Relaxed crystal structures

Y3SiS2 (Immm), relaxed in r2SCAN:
{"group": "Immm", "cell": {"a": 4.012, "b": 5.637, "c": 11.994}, "sites": [["Y", "2a", 0, 0, 0], ["Y", "4i", 0, 0, 0.3356], ["Si", "2d", 0.5, 0, 0.5], ["S", "4j", 0.5, 0, 0.1675]]}

Sc3CS2 (Immm), relaxed in r2SCAN:
{"group": "Immm", "cell": {"a": 3.489, "b": 5.043, "c": 10.976}, "sites": [["Sc", "2a", 0, 0, 0], ["Sc", "4i", 0, 0, 0.3622], ["C", "2d", 0.5, 0, 0.5], ["S", "4j", 0.5, 0, 0.1725]]}

Y3CS2 (Immm), relaxed in r2SCAN:
{"group": "Immm", "cell": {"a": 3.743, "b": 5.412, "c": 11.7}, "sites": [["Y", "2a", 0, 0, 0], ["Y", "4i", 0, 0, 0.3579], ["C", "2d", 0.5, 0, 0.5], ["S", "4j", 0.5, 0, 0.1725]]}

La3SbTe2 (Immm), relaxed in r2SCAN:
{"group": "Immm", "cell": {"a": 4.608, "b": 6.51, "c": 13.83}, "sites": [["La", "2a", 0, 0, 0], ["La", "4i", 0, 0, 0.3383], ["Sb", "2d", 0.5, 0, 0.5], ["Te", "4j", 0.5, 0, 0.168]]}

Y3PSe2 (Immm), relaxed in r2SCAN:
{"group": "Immm", "cell": {"a": 4.034, "b": 5.706, "c": 12.297}, "sites": [["Y", "2a", 0, 0, 0], ["Y", "4i", 0, 0, 0.3479], ["P", "2d", 0.5, 0, 0.5], ["Se", "4j", 0.5, 0, 0.1705]]}

La3PSe2 (Immm), relaxed in r2SCAN:
{"group": "Immm", "cell": {"a": 4.289, "b": 6.082, "c": 12.987}, "sites": [["La", "2a", 0, 0, 0], ["La", "4i", 0, 0, 0.3434], ["P", "2d", 0.5, 0, 0.5], ["Se", "4j", 0.5, 0, 0.169]]}
